Relaxed structures: Fm-3m LaTe(100) on Fm-3m Pt(111)

5 cells of LaTe(100) on 15 of Pt(111), with [031] along [3-41]; the film is strained by +0.0% and −3.8% in the plane and +0.6% along its normal. The learned potential PET-MAD placed the film on the substrate, for up to three pairs of terminations. DFT then relaxed up to 6 Å on each side of the interface, with the rest of the substrate held and the rest of the film rigid, and the same atoms of each slab alone.

The interface (20 La, 90 Pt and 20 Te atoms), relaxed in r2SCAN+rVV10:
130
Lattice="-2.7828 9.6397 0 -9.7396 -2.4099 0 0 0 38.4" pbc="T T F"
Pt -8.346 -1.602 6.845
Pt -9.738 0.808 6.845
Pt -6.955 0.808 6.845
Pt -4.172 0.808 6.845
Pt -1.389 0.808 6.845
Pt -11.129 3.218 6.845
Pt -8.346 3.218 6.845
Pt -5.564 3.218 6.845
Pt -2.781 3.218 6.845
Pt -9.738 5.628 6.845
Pt -6.955 5.628 6.845
Pt -4.172 5.628 6.845
Pt -8.346 8.038 6.845
Pt -5.564 8.038 6.845
Pt -2.781 8.038 6.845
Pt -9.739 -0.803 9.137
Pt -6.956 -0.803 9.137
Pt -4.173 -0.803 9.137
Pt -8.347 1.607 9.137
Pt -5.565 1.607 9.137
Pt -2.782 1.607 9.137
Pt -9.739 4.017 9.137
Pt -6.956 4.017 9.137
Pt -4.173 4.017 9.137
Pt -1.39 4.017 9.137
Pt -11.13 6.427 9.137
Pt -8.347 6.427 9.137
Pt -5.565 6.427 9.137
Pt -2.782 6.427 9.137
Pt -4.173 8.837 9.137
Pt -8.348 0 11.388
Pt -5.566 0 11.388
Pt -2.783 0 11.388
Pt 0 0 11.388
Pt -9.74 2.41 11.388
Pt -6.957 2.41 11.388
Pt -4.174 2.41 11.388
Pt -1.391 2.41 11.388
Pt -11.131 4.82 11.388
Pt -8.348 4.82 11.388
Pt -5.566 4.82 11.388
Pt -2.783 4.82 11.388
Pt -9.74 7.23 11.388
Pt -6.957 7.23 11.388
Pt -4.174 7.23 11.388
Pt -8.336 -1.613 13.621
Pt -9.735 0.804 13.62
Pt -6.952 0.79 13.614
Pt -4.165 0.795 13.619
Pt -1.38 0.796 13.623
Pt -11.127 3.219 13.621
Pt -8.34 3.206 13.612
Pt -5.563 3.216 13.618
Pt -2.778 3.199 13.604
Pt -9.725 5.629 13.632
Pt -6.955 5.625 13.63
Pt -4.166 5.628 13.621
Pt -8.339 8.028 13.64
Pt -5.556 8.032 13.63
Pt -2.774 8.03 13.63
Pt -5.562 1.6 15.846
Pt -4.147 4.011 15.843
Pt -1.397 4.006 15.846
Pt -9.706 -0.804 15.864
Pt -6.938 -0.818 15.898
Pt -4.151 -0.816 15.895
Pt -8.328 1.59 15.87
Pt -2.761 1.583 15.876
Pt -9.714 4.027 15.863
Pt -6.959 4.007 15.877
Pt -11.114 6.426 15.891
Pt -8.334 6.426 15.932
Pt -5.557 6.435 15.882
Pt -2.77 6.432 15.902
Pt -4.153 8.826 15.896
Pt -9.752 2.418 18.113
Pt -5.55 4.804 18.122
Pt -9.742 -2.396 18.194
Pt -8.322 -0.003 18.247
Pt -5.518 0.023 18.176
Pt -2.762 -0.025 18.232
Pt -6.957 2.402 18.228
Pt -4.193 2.421 18.16
Pt -1.341 2.423 18.189
Pt -11.108 4.812 18.232
Pt -2.779 4.81 18.193
Pt -8.324 4.808 18.279
Pt -9.745 7.203 18.284
Pt -6.969 7.225 18.294
Pt -4.174 7.216 18.288
La -2.799 2.004 20.595
La -6.168 -0.906 20.667
La -9.12 2.515 20.686
La -5.881 5.516 20.676
La -2.519 8.286 20.657
Te -9.336 -0.617 21.745
Te -5.977 2.3 21.723
Te -2.638 5.138 21.692
Te -9.054 5.623 21.761
Te -5.728 8.583 21.772
Te -6.123 -0.864 24.911
La -9.323 -0.625 24.878
Te -2.784 2.03 24.921
La -5.985 2.269 24.866
Te -9.184 2.508 24.909
La -2.643 5.158 24.851
Te -5.84 5.403 24.907
La -9.041 5.642 24.891
Te -2.504 8.29 24.908
La -5.705 8.538 24.895
Te -9.323 -0.622 28.096
Te -5.984 2.27 28.096
Te -2.645 5.162 28.096
Te -9.045 5.644 28.096
Te -5.706 8.536 28.096
La -6.123 -0.863 28.28
La -2.784 2.029 28.28
La -9.184 2.511 28.28
La -5.845 5.403 28.28
La -2.506 8.295 28.28
La -9.326 -0.614 31.188
La -5.987 2.278 31.188
La -2.647 5.169 31.188
La -9.048 5.651 31.188
La -5.708 8.543 31.188
Te -6.124 -0.856 31.641
Te -2.785 2.036 31.641
Te -9.185 2.518 31.641
Te -5.846 5.41 31.641
Te -2.507 8.302 31.641

The strained slab of Fm-3m LaTe(100) alone (20 La and 20 Te atoms), relaxed in r2SCAN+rVV10:
40
Lattice="-2.7828 9.6397 0 -9.7396 -2.4099 0 0 0 24" pbc="T T F"
Te -9.322 -0.625 6.858
Te -5.982 2.267 6.858
Te -2.643 5.159 6.858
Te -9.043 5.641 6.858
Te -5.704 8.533 6.858
La -6.121 -0.866 7.355
La -2.782 2.026 7.355
La -9.182 2.508 7.355
La -5.843 5.4 7.355
La -2.504 8.292 7.355
La -9.319 -0.627 10.192
La -5.98 2.264 10.192
La -2.64 5.157 10.192
La -9.041 5.638 10.192
La -5.701 8.53 10.192
Te -6.119 -0.868 10.499
Te -2.78 2.024 10.499
Te -9.18 2.506 10.499
Te -5.841 5.397 10.499
Te -2.501 8.289 10.499
Te -9.322 -0.627 13.538
Te -5.982 2.265 13.538
Te -2.643 5.157 13.538
Te -9.043 5.639 13.538
Te -5.704 8.531 13.538
La -6.122 -0.868 13.722
La -2.782 2.024 13.722
La -9.183 2.506 13.722
La -5.844 5.398 13.722
La -2.504 8.29 13.722
La -9.324 -0.619 16.63
La -5.985 2.273 16.63
La -2.646 5.165 16.63
La -9.046 5.647 16.63
La -5.707 8.539 16.63
Te -6.123 -0.861 17.083
Te -2.783 2.031 17.083
Te -9.184 2.513 17.083
Te -5.845 5.405 17.083
Te -2.505 8.297 17.083
